Crystal record: MgGa2Te4 (I422)

The starting structure is a guess, made by putting other elements into another crystal's structure, and relaxing or resizing it with learned potentials.

Method
Structure relaxed by r2SCAN in the program VASP. Also run on that structure: AM05 (Quantum ESPRESSO). Relaxed separately: PBEsol (VASP) and the machine-learned potential SevenNet-l3i5.

Computing times, on virtual CPUs of a shared Intel Xeon server
Method | k-points | One run
r2SCAN (VASP) | 7×7×7 | not given
PBEsol (VASP) | 7×7×7 | not given
AM05 (Quantum ESPRESSO) | 7×7×7 | 5.2 min on 4 CPUs
r2SCAN+D3(BJ) (GPAW) | 7×7×7 | not given
HSE06 (VASP) | 6×6×6 | not given
HSE12s (VASP) | 4×4×4 | not given
SevenNet-l3i5 | n/a | under 1 s on 1 CPU
One run is the wall time to compute the 7-atom cell from scratch, at fixed geometry with those k-points, plus any analysis of its bands, orbitals and charges, which differs between methods. HSE06 (VASP) takes its exact exchange from every second k-point along each axis.

A machine-learned potential finds that this structure, once disturbed, distorts and gains at least 96 meV per atom. Spin-orbit coupling is left out of the properties listed below, though the crystal holds Te. Optical values are for the mean permittivity over polarisations, from direct transitions, broadened by 0.1 eV or more, and lack excitons, local fields and phonons. They have a k-mesh of their own (12×12×12), which can leave them a few per cent off. The onset of absorption is not the band gap. In tests on known crystals, it was typically 23% too low in PBEsol and 8% too low in r2SCAN. In tests on known crystals, the index and extinction at 193 nm were typically 0.1 off, and at times 0.6. A method whose gap is too narrow can find absorption in a crystal that is really transparent at that wavelength.

Properties
Property | Method and value
Band gap (eV) | r2SCAN gives 0.13, PBEsol gives 0.00, AM05 gives 0.00
Formation energy (eV/atom) | r2SCAN gives −0.405, PBEsol gives −0.315, SevenNet-l3i5 gives −0.338
Volume per atom (Å³) | r2SCAN gives 30.00, PBEsol gives 28.44, SevenNet-l3i5 gives 29.97
Onset of strong absorption (10 per μm), in eV | r2SCAN gives 1.75
Reflectance at 589 nm (%) | r2SCAN gives 40.0, PBEsol gives 46.1
Refractive index at 589 nm | r2SCAN gives 4.14, PBEsol gives 4.45
Extinction coefficient at 193 nm | r2SCAN gives 2.32, PBEsol gives 2.29

Stability
At 0 K, PBEsol finds it unstable, with imaginary vibration at the zone centre (down to 93i cm⁻¹).

Structure
The crystal is tetragonal (I422). Its primitive cell in fractional coordinates:
a, b, c = 6.529, 6.529, 6.529 Å; α, β, γ = 105.07°, 105.07°, 118.69°
Mg 0 0 0
Ga 0.5 0 0.5
Ga 0 0.5 0.5
Te 0.932 0.432 0.864
Te 0.432 0.568 0.5
Te 0.568 0.068 0.136
Te 0.068 0.932 0.5